Relaxed crystal structures

Se (P3221), relaxed in PBE:
{"group": "P3_221", "cell": {"a": 4.529, "c": 5.043}, "sites": [["Se", "3a", 0.2184, 0, "2/3"]]}

Se (Pm-3m), relaxed in PBE:
{"group": "Pm-3m", "cell": {"a": 2.831}, "sites": [["Se", "1a", 0, 0, 0]]}

Se (I41/acd), relaxed in PBE:
{"group": "I4_1/acd", "origin": 2, "cell": {"a": 11.856, "c": 5.794}, "sites": [["Se", "16f", 0.1718, 0.4218, 0.125]]}

Se (P-3m1), relaxed in PBE:
{"group": "P-3m1", "cell": {"a": 3.761, "c": 6.421}, "sites": [["Se", "1a", 0, 0, 0], ["Se", "2d", "1/3", "2/3", 0.244]]}

Se (Fd-3m), relaxed in PBE:
{"group": "Fd-3m", "origin": 2, "cell": {"a": 10.704}, "sites": [["Se", "16d", 0.5, 0.5, 0.5], ["Se", "32e", 0.2494, 0.2494, 0.2494]]}

Se (R-3m), relaxed in PBE:
{"group": "R-3m", "cell": {"a": 7.689, "c": 19.714}, "sites": [["Se", "3a", 0, 0, 0], ["Se", "3b", 0, 0, 0.5], ["Se", "9d", 0.5, 0, 0.5], ["Se", "6c", 0, 0, 0.2437], ["Se", "18h", 0.1656, 0.8344, 0.0856]]}

Se (R-3), relaxed in PBE:
{"group": "R-3", "cell": {"a": 11.046, "c": 5.628}, "sites": [["Se", "18f", 0.1693, 0.2109, 0.0964]]}

Se (C2/m), relaxed in PBE:
{"group": "C2/m", "cell": {"a": 11.066, "b": 3.735, "c": 4.992, "beta": 108.76}, "sites": [["Se", "2a", 0, 0, 0], ["Se", "4i", 0.5834, 0, 0.3975]]}

Se (R-3), relaxed in PBE:
{"group": "R-3", "cell": {"a": 11.864, "c": 6.205}, "sites": [["Se", "9e", 0.5, 0, 0], ["Se", "18f", 0.1444, 0.904, 0.7309]]}

Se (Im-3m), relaxed in PBE:
{"group": "Im-3m", "cell": {"a": 3.438}, "sites": [["Se", "2a", 0, 0, 0]]}

Se (Im-3m), relaxed in PBE:
{"group": "Im-3m", "cell": {"a": 5.312}, "sites": [["Se", "6b", 0, 0.5, 0.5]]}
